Relaxed structures: amorphous B59H41 at 1.707 g/cm³

A learned potential made each cell by melting and quenching, and DFT then relaxed it at 0 K.

A cell of the glass, at a fixed density (B81H57), relaxed in r2SCAN+rVV10:
138
Lattice="9.6822 0 0 0 9.6822 0 0 0 9.6822" pbc="T T T"
B 8.373 4.7 0.01
H 9.64 5.093 0.049
B 8.019 3.006 0.132
B 6.404 2.104 0.185
B 1.111 2.668 0.241
B 1.121 4.374 0.289
B 9.286 1.912 0.397
H 6.4 8.144 0.367
H 6.542 0.973 0.462
B 4.905 2.858 0.527
B 5.599 5.631 0.534
H 4.991 6.632 0.538
B 2.257 9.377 0.464
B 2.566 1.568 0.645
B 7.282 5.743 0.832
H 3.774 2.145 0.966
H 7.742 6.797 1.053
H 5.379 9.657 1.188
B 4.836 4.321 1.291
H 1.669 4.945 1.375
B 9.361 8.791 1.414
B 8.942 0.744 1.553
B 6.289 3.194 1.629
B 7.856 4.265 1.553
B 1.378 8.595 1.601
B 0.677 1.773 1.84
H 8.587 7.983 1.754
B 2.113 0.474 1.95
H 3.84 4.542 1.898
H 1.886 7.562 1.866
H 7.85 0.875 1.96
B 6.306 4.919 1.989
H 4.1 7.322 1.999
B 5.087 9.589 2.319
H 0.226 6.745 2.405
B 1.099 4.541 2.462
B 0.542 0.118 2.552
H 6.394 2.568 2.605
B 9.064 4.353 2.718
B 4.275 8.184 2.789
B 3.473 0.091 2.881
B 0.501 3.021 2.942
H 6.751 7.73 2.878
H 4.503 2.355 3.125
H 2.909 2.917 3.066
H 6.113 5.301 3.093
B 0.312 5.839 3.135
H 7.141 1.153 3.216
B 4.615 1.223 3.398
B 5.963 8.401 3.446
B 6.164 0.533 3.481
B 2.014 3.523 3.521
H 2.852 5.96 3.47
H 7.764 6.298 3.555
H 0.385 9.647 3.705
H 8.074 2.324 3.823
H 2.042 7.956 3.844
B 1.952 5.311 3.866
B 3.082 8.483 3.95
B 8.586 5.578 4.009
B 8.842 3.198 4.052
H 8.649 7.946 4.344
B 4.513 7.586 4.444
H 4.433 6.419 4.467
B 3.394 0.504 4.57
B 0.866 2.855 4.716
B 6.868 9.454 4.745
H 2.523 1.266 4.766
H 0.647 7.505 4.837
B 0.462 6.336 4.858
B 5.414 1.207 4.982
H 1.015 1.723 5.036
H 9.207 0.777 5.085
B 2.277 3.982 5.11
H 6.794 4.135 5.076
B 7.948 4.367 5.163
H 5.778 2.297 5.287
B 6.18 7.976 5.341
B 8.016 8.182 5.303
B 8.324 0.168 5.533
H 3.338 3.597 5.511
B 3.381 8.681 5.581
B 9.135 3.225 5.721
B 1.812 5.473 5.698
B 8.542 5.893 5.743
B 4.259 0.4 6.077
B 5.926 0.055 6.166
H 8.703 2.23 6.177
H 4.871 5.856 6.243
H 2.69 6.062 6.241
H 2.419 8.335 6.171
B 7.3 6.898 6.334
B 0.93 4.056 6.384
B 4.872 8.419 6.401
H 1.821 0.871 6.545
B 0.383 5.774 6.553
B 5.522 6.771 6.572
H 5.815 4.191 6.723
B 8.848 4.499 6.781
H 3.879 1.057 6.953
H 0.199 9.008 7.033
B 8.603 9.002 6.965
B 7.31 0.589 7.108
H 7.433 1.844 7.313
H 1.415 3.555 7.32
H 0.658 6.521 7.428
B 1.76 0.738 7.706
H 9.495 2.163 7.702
H 4.638 2.163 7.839
B 6.172 4.01 7.825
B 6.57 6.695 7.912
B 7.968 7.602 7.937
B 5.96 9.42 7.901
B 5.142 7.722 7.98
H 2.41 7.855 8.086
H 2.853 2.927 8.22
B 7.899 4.103 8.177
B 0.437 9.522 8.239
B 7.023 2.626 8.387
H 8.881 7.036 8.376
B 7.687 9.228 8.384
H 5.421 0.576 8.472
B 0.468 1.628 8.5
B 2.016 8.867 8.525
B 5.341 2.722 8.58
H 3.902 4.774 8.597
H 4.202 7.499 8.648
B 2.218 2.083 8.727
B 6.746 5.343 8.838
B 2.98 0.544 8.924
B 6.547 8.112 8.884
H 4.131 0.386 8.967
B 4.877 4.364 9.147
H 1.794 5.061 9.257
H 0.489 7.288 9.426
H 7.812 0.196 9.483
B 9.091 0.141 9.608
B 0.637 8.44 9.632

A cell of the glass, at a fixed density (B84H58), relaxed in r2SCAN+rVV10:
142
Lattice="9.7965 0 0 0 9.7965 0 0 0 9.7965" pbc="T T T"
B 2.027 8.063 0.038
H 3.037 0.694 0.195
B 7.321 3.538 0.163
B 0.641 4.864 0.302
B 7.288 5.364 0.34
B 5.829 4.503 0.386
B 1.206 6.493 0.352
H 9.476 2.309 0.455
B 0.819 9.355 0.53
H 3.477 5.907 0.626
B 9.756 7.795 0.571
B 5.719 2.858 0.693
H 1.346 4.01 0.7
H 6.953 8.843 0.716
B 2.47 9.664 0.815
H 7.193 0.919 0.931
B 2.744 6.732 1.058
H 4.569 8.389 1.09
B 8.677 2.817 1.166
B 8.695 4.587 1.261
H 5.49 6.848 1.32
B 3.409 8.279 1.288
B 7.108 1.978 1.441
B 9.784 6.128 1.457
B 6.102 5.881 1.57
H 8.699 9.715 1.748
H 3.724 3.988 1.757
B 7.911 6.041 1.783
B 4.9 3.883 1.858
B 9.626 9.021 1.937
B 1.309 0.29 2.036
B 5.51 2.222 2.239
B 8.988 7.435 2.151
H 4.742 1.327 2.344
H 1.121 1.432 2.28
B 1.703 6.147 2.388
H 2.09 5.049 2.53
B 2.77 9.312 2.505
B 9.233 3.571 2.613
H 7.321 9.213 2.647
B 8.35 2.129 2.716
B 2.859 7.508 2.724
H 0.591 3.657 2.83
H 8.982 1.209 3.045
B 5.503 5.087 3.078
H 3.505 0.141 3.161
B 8.297 4.953 3.237
B 6.915 6.119 3.19
B 0.171 6.413 3.181
H 3.017 2.03 3.402
B 6.779 2.047 3.389
H 3.737 7.162 3.427
H 4.831 8.813 3.418
B 1.283 9.046 3.43
B 5.645 3.426 3.455
H 4.565 5.589 3.576
B 9.653 8.043 3.624
H 2.642 4.449 3.839
B 1.437 7.323 3.8
B 7.167 9.109 3.804
B 8.041 3.316 3.928
H 9.313 5.571 3.936
B 6.804 4.588 4.138
B 6.841 7.458 4.236
B 5.523 8.887 4.345
H 0.38 2.45 4.408
B 6.524 0.755 4.481
H 5.029 3.067 4.516
H 1.486 0.003 4.579
B 2.82 2.196 4.555
B 8.367 8.278 4.742
H 9 0.789 4.917
B 2.595 3.996 4.916
H 1.828 7.146 4.885
H 8.466 3.135 5.013
B 8.049 0.131 5.114
H 4.805 6.488 5.185
B 1.171 2.57 5.257
H 6.668 4.74 5.293
B 2.008 1.017 5.375
B 4.009 3.012 5.367
B 5.583 7.324 5.356
H 0.173 4.8 5.45
B 5.191 0.503 5.575
H 4.873 5.049 5.571
H 0.125 6.753 5.653
B 3.745 1.363 5.897
B 1.117 4.252 5.894
B 3.956 4.508 6.014
B 7.27 7.109 5.959
B 4.793 8.668 5.98
H 2.418 6.418 6.065
B 6.891 0.948 6.175
B 2.446 5.252 6.21
B 9.009 7.043 6.32
H 3.681 8.421 6.276
B 7.892 8.813 6.529
B 0.933 1.404 6.638
H 7.24 2.002 6.589
H 9.74 0.8 6.737
H 8.189 4.674 6.657
B 2.454 0.668 7
B 0.668 3.053 7.023
B 8.027 5.794 6.984
B 6.049 7.884 6.958
B 5.864 9.626 6.988
B 4.329 3.266 7.153
H 5.661 5.36 7.272
H 0.635 8.771 7.323
H 9.32 3.113 7.363
B 6.448 6.206 7.403
H 2.54 9.358 7.386
H 5.472 3.209 7.478
B 9.373 8.292 7.51
B 1.63 4.504 7.569
B 3.354 4.766 7.596
B 3.504 1.798 7.711
B 1.752 1.96 8.035
B 9.204 6.601 8.015
B 2.909 3.3 8.341
H 3.762 5.653 8.262
B 8.281 9.322 8.277
B 6.693 0.353 8.362
H 8.767 0.604 8.433
H 4.193 1.243 8.49
B 0.655 5.51 8.506
B 5.533 8.87 8.473
B 6.017 7.27 8.629
H 2.247 7.991 8.665
H 6.586 1.431 8.777
H 7.631 3.274 8.841
B 7.594 6.354 8.756
H 4.415 9.032 8.809
H 1.28 1.712 9.083
B 8.664 7.838 9.092
H 9.637 4.587 9.172
H 5.087 6.832 9.204
H 5.162 4.806 9.265
B 7.048 8.628 9.348
H 0.316 0.236 9.523
H 3.131 3.36 9.508
H 5.085 2.269 9.696

A cell of the glass, at a fixed density (B84H58), relaxed in r2SCAN+rVV10:
142
Lattice="9.7965 0 0 0 9.7965 0 0 0 9.7965" pbc="T T T"
H 3.847 5.39 0.059
B 2.494 0.702 0.237
B 1.232 1.92 0.21
H 5.908 3.408 0.193
H 3.582 7.564 0.266
B 8.775 9.456 0.434
H 6.487 1.126 0.465
B 2.929 2.426 0.515
B 0.184 8.17 0.508
H 6.341 9.23 0.536
H 9.618 5.836 0.678
H 6.628 6.419 0.715
H 2.015 5.802 0.839
B 8.316 2.817 1.01
B 8.31 7.911 1.015
B 7.074 1.518 1.415
B 0.07 1.992 1.421
B 6.66 3.114 1.403
B 3.273 7.779 1.391
H 4.911 0.046 1.465
H 3.357 2.87 1.528
H 0.32 4.508 1.554
H 7.845 5.351 1.579
B 2.47 9.429 1.555
B 8.614 0.78 1.782
B 2.128 6.471 1.798
B 1.381 8.096 1.869
B 9.495 3.642 2.047
B 7.805 4.264 2.004
H 5.771 7.477 2.02
H 8.109 7.634 2.145
B 4.116 9.253 2.088
H 4.203 5.439 2.312
B 4.719 7.707 2.501
H 9.494 6.249 2.647
B 3.634 6.405 2.727
H 6.715 9.283 2.734
B 7.148 0.577 2.804
B 0.222 0.934 2.811
H 4.923 1.799 2.816
B 0.774 6.658 2.849
B 6.066 2.044 2.876
B 0.769 2.599 2.923
B 6.363 3.867 2.923
B 1.415 9.566 2.909
H 1.909 2.856 2.962
H 5.479 4.657 2.97
B 3.032 0.305 3.124
H 3.219 1.457 3.246
B 2.126 5.696 3.346
H 2.13 4.531 3.375
B 8.576 0.668 3.79
B 7.811 4.169 3.831
B 0.876 8.181 3.817
B 4.331 9.025 3.803
B 9.469 3.52 3.859
H 3.766 3.403 4.04
H 9.5 8.322 3.971
B 4.411 7.285 4.12
B 9.767 1.852 4.239
H 5.24 9.629 4.234
B 7.046 1.357 4.325
H 7.855 5.279 4.264
B 6.567 2.974 4.404
H 0.24 4.406 4.378
H 5.516 6.942 4.416
B 1.224 6.573 4.543
B 2.157 9.444 4.528
H 8.663 9.503 4.474
B 8.269 2.634 4.786
B 3.009 6.476 4.79
H 6.652 0.691 5.214
B 3.817 3.434 5.223
H 0.42 6.033 5.218
B 3.496 8.26 5.189
B 1.861 7.906 5.29
H 0.546 1.649 5.366
H 8.688 7.792 5.353
H 4.582 0.894 5.474
B 1.677 0.98 5.519
H 5.902 5.509 5.454
H 1.233 4.065 5.642
B 5.541 3.148 5.761
B 3.464 5.135 5.861
B 4.414 1.912 6.033
B 2.727 2.222 6.039
H 8.423 2.763 5.96
H 6.092 7.563 5.992
B 2.308 3.911 6.105
B 5.268 4.878 6.216
H 8.079 5.356 6.169
H 4.032 8.544 6.205
H 1.141 0.393 6.503
H 9.054 0.497 6.468
B 8.534 7.809 6.524
H 1.365 8.116 6.542
B 6.839 7.468 6.903
B 7.988 6.196 6.997
H 6.527 9.795 6.979
B 6.204 3.728 7.246
H 0.453 5.705 7.245
B 8.932 9.399 7.224
B 1.861 1.27 7.29
H 7.384 3.641 7.318
B 4.148 5.749 7.306
B 0.259 8.14 7.329
B 5.428 2.233 7.408
H 4.015 6.921 7.426
B 2.709 4.865 7.51
B 7.232 9.031 7.529
B 3.616 1.803 7.592
B 2.31 3.056 7.607
B 9.554 6.524 7.728
H 6.092 1.373 7.83
H 9.609 2.676 7.879
B 5.592 5.139 7.979
H 1.864 5.479 8.014
H 3.32 9.054 8.001
B 6.715 6.269 8.164
B 2.955 0.326 8.35
B 0.866 2.336 8.311
B 6.292 7.882 8.484
B 8.265 5.766 8.639
B 8.254 0.112 8.68
H 8.038 1.28 8.69
H 5.143 8.088 8.704
B 1.284 0.677 8.794
B 3.595 3.103 8.825
B 5.316 3.646 8.763
B 4.129 4.861 8.841
B 0.758 7.578 8.834
B 0.161 9.293 8.751
H 1.899 7.253 8.871
H 8.335 4.631 8.964
B 3.947 1.367 9.328
B 1.815 3.39 9.329
H 5.033 1.05 9.61
H 8.413 2.977 9.634
H 1.411 4.444 9.634
B 9.251 6.667 9.725
B 7.28 6.943 9.672
B 7.209 8.791 9.651

A cell of the glass, at a fixed density (B84H58), relaxed in r2SCAN+rVV10:
142
Lattice="9.7965 0 0 0 9.7965 0 0 0 9.7965" pbc="T T T"
B 1.101 5.729 0.093
H 7.85 3.79 0.22
B 9.457 1.818 0.331
B 5.147 4.867 0.328
B 3.448 7.43 0.274
H 5.597 1.564 0.425
H 0.025 5.342 0.449
B 7.989 2.679 0.608
B 6.699 1.28 0.731
H 6.048 4.217 0.708
B 2.212 4.465 0.664
B 1.636 7.338 0.766
H 4.067 8.305 0.794
H 8.925 7.833 0.897
B 8.542 8.93 0.953
B 4.502 6.268 1.218
H 1.625 3.642 1.255
B 3.736 4.764 1.279
H 5.972 8.529 1.278
B 6.841 9.328 1.282
H 2.047 1.451 1.415
B 2.67 6.085 1.402
H 7.582 6.712 1.457
B 9.499 0.459 1.687
H 1.152 7.856 1.7
H 4.189 9.594 1.758
B 9.106 2.278 1.929
H 4.686 2.626 1.884
H 0.718 0.071 2.091
B 7.349 2.322 2.13
H 4.983 6.743 2.17
H 3.93 4.229 2.27
H 8.771 4.453 2.287
H 0.09 2.998 2.437
B 6.711 0.749 2.497
B 2.516 1.407 2.494
B 8.056 9.376 2.519
H 6.758 3.202 2.645
H 5.919 4.91 2.621
H 2.435 6.222 2.564
B 7.742 6.573 2.614
B 3.887 0.394 2.732
B 4.089 2.141 2.766
B 8.315 1.186 2.999
H 0.56 6.684 2.954
H 2.038 3.838 3.113
B 8.366 5.106 3.164
B 6.687 5.451 3.318
H 5.64 7.827 3.333
B 2.573 2.838 3.438
B 8.135 8.044 3.445
B 5.345 0.899 3.468
H 1.854 8.806 3.47
B 2.45 0.023 3.629
B 9.361 6.594 3.57
B 6.511 7.236 3.84
H 4.118 4.435 3.851
B 1.686 1.49 4.018
H 8.956 1.456 4.131
H 0.542 1.599 4.152
B 3.989 3.211 4.249
H 3.814 6.149 4.226
H 4.21 8.264 4.305
B 4.113 9.441 4.298
H 0.368 4.124 4.427
B 9.331 4.951 4.55
B 7.501 4.584 4.706
B 5.377 2.283 4.811
B 4.398 5.274 4.816
B 5.992 5.749 4.801
B 9.138 7.919 4.824
B 7.914 1.488 4.87
H 0.141 8.781 4.941
B 7.456 8.319 4.962
B 7.023 3.017 5.131
B 5.424 0.542 5.151
B 2.414 2.534 5.243
B 7.049 0.047 5.345
B 2.333 0.616 5.363
B 9.694 6.449 5.36
H 2.119 5.133 5.537
H 1.016 6.604 5.636
H 1.618 3.263 5.739
B 6.407 7.206 5.689
H 1.458 0.059 5.927
B 4.009 2.903 5.889
B 3.915 0.128 5.967
B 3.125 5.484 6.021
H 3.22 6.849 5.98
B 8.611 5.257 6.085
B 8.291 2.352 6.238
H 9.423 2.978 6.219
B 7.031 5.726 6.17
B 8.198 7.144 6.241
B 5.667 3.171 6.331
H 5.519 7.653 6.334
B 8.223 0.643 6.416
B 4.883 1.546 6.419
B 4.428 4.485 6.466
B 3.183 1.543 6.594
H 3.968 8.962 6.606
H 9.173 0.01 6.735
B 6.412 0.424 6.894
H 1.127 8.441 6.95
B 8.845 3.787 7.133
B 7.111 3.225 7.198
B 5.992 4.696 7.224
H 0.652 5.632 7.227
B 2.947 6.816 7.233
H 8.387 7.578 7.325
H 5.939 9.317 7.469
B 7.609 4.913 7.621
H 2.748 1.564 7.689
B 7.589 1.622 7.718
B 5.946 1.981 7.692
H 0.94 2.191 7.696
B 3.187 5.163 7.809
B 1.727 7.825 7.751
B 1.444 6.012 8.022
H 9.463 3.767 8.231
B 3.441 8.126 8.309
H 4.237 8.99 8.315
B 0.887 3.106 8.436
B 4.082 6.604 8.426
B 4.91 5.155 8.463
H 7.921 5.463 8.622
H 5.346 2.146 8.673
H 7.132 8.943 8.701
B 1.903 4.434 8.794
H 0.172 9.626 8.804
H 9.46 7.497 8.964
B 0.805 7.275 9.091
B 8.067 1.43 9.245
H 3.795 2.903 9.183
B 3.609 4.05 9.401
H 6.29 7.2 9.386
B 2.113 8.471 9.367
B 5.371 6.47 9.5
B 9.235 0.226 9.637
B 7.532 9.635 9.563
H 0.614 2.594 9.663
H 2.084 9.608 9.686
